Relaxed structures: R-3m KLaO2(0001) on P63/mmc MoTe2(0001)

2 cells of KLaO2(0001) on 2 of MoTe2(0001), with [11-20] along [11-20]; the film is strained by −4.2% and −4.2% in the plane and +3.0% along its normal. The learned potential PET-MAD placed the film on the substrate, for up to three pairs of terminations. DFT then relaxed up to 6 Å on each side of the interface, with the rest of the substrate held and the rest of the film rigid, and the same atoms of each slab alone.

The interface (6 K, 6 La, 8 Mo, 12 O and 16 Te atoms), relaxed in r2SCAN+rVV10:
48
Lattice="3.5458 0 0 0 6.1415 0 0 0 60.48" pbc="T T F"
Te 1.768 1.024 7.044
Te 3.541 4.094 7.044
Mo 3.539 2.048 8.834
Mo 1.766 5.119 8.834
Te 1.767 1.024 10.627
Te 3.54 4.094 10.627
Te 0 2.047 14.105
Te 1.773 5.118 14.105
Mo 1.773 1.024 15.901
Mo 0 4.094 15.901
Te 0 2.047 17.696
Te 1.773 5.118 17.696
Te 1.773 1.024 21.225
Te 0 4.094 21.225
Mo 0 2.047 23.02
Mo 1.773 5.118 23.02
Te 1.773 1.024 24.816
Te 0 4.094 24.816
Te 0.009 2.06 28.279
Te 1.782 5.127 28.266
Mo 1.782 1.018 30.069
Mo 0.009 4.121 30.072
Te 0.01 2.063 31.841
Te 1.782 5.124 31.869
K 1.795 1.093 34.951
O 0.023 2.191 36.564
O 1.797 5.502 36.782
La 1.796 3.365 37.718
La 0.024 0.288 38.061
O 0.023 4.3 39.115
O 1.796 1.38 39.242
K 0.022 2.34 41.074
K 1.795 5.411 41.074
O 0.021 0.292 42.977
O 1.794 3.363 42.977
La 1.794 1.317 44.25
La 0.021 4.388 44.25
O 0.022 2.341 45.524
O 1.795 5.412 45.524
K 0.022 0.293 47.426
K 1.795 3.364 47.426
O 1.794 1.264 49.25
O 0.022 4.461 49.353
La 0.021 2.349 50.445
La 1.793 5.412 50.743
O 1.798 3.298 51.72
O 0.021 0.422 51.925
K 1.795 1.529 53.523

The strained slab of R-3m KLaO2(0001) alone (6 K, 6 La and 12 O atoms), relaxed in r2SCAN+rVV10:
24
Lattice="3.5458 0 0 0 6.1415 0 0 0 32" pbc="T T F"
K 1.789 1.079 6.746
O 0.016 2.179 8.265
O 1.789 5.486 8.509
La 1.788 3.359 9.475
La 0.016 0.283 9.811
O 0.016 4.294 10.853
O 1.789 1.379 10.984
K 0.016 2.337 12.825
K 1.789 5.408 12.825
O 0.015 0.289 14.727
O 1.787 3.36 14.727
La 1.788 1.315 16.001
La 0.015 4.385 16.001
O 0.016 2.338 17.275
O 1.789 5.409 17.275
K 0.016 0.29 19.176
K 1.789 3.361 19.176
O 1.788 1.261 21.001
O 0.016 4.458 21.104
La 0.015 2.347 22.196
La 1.787 5.41 22.493
O 1.792 3.295 23.471
O 0.015 0.42 23.676
K 1.789 1.526 25.273
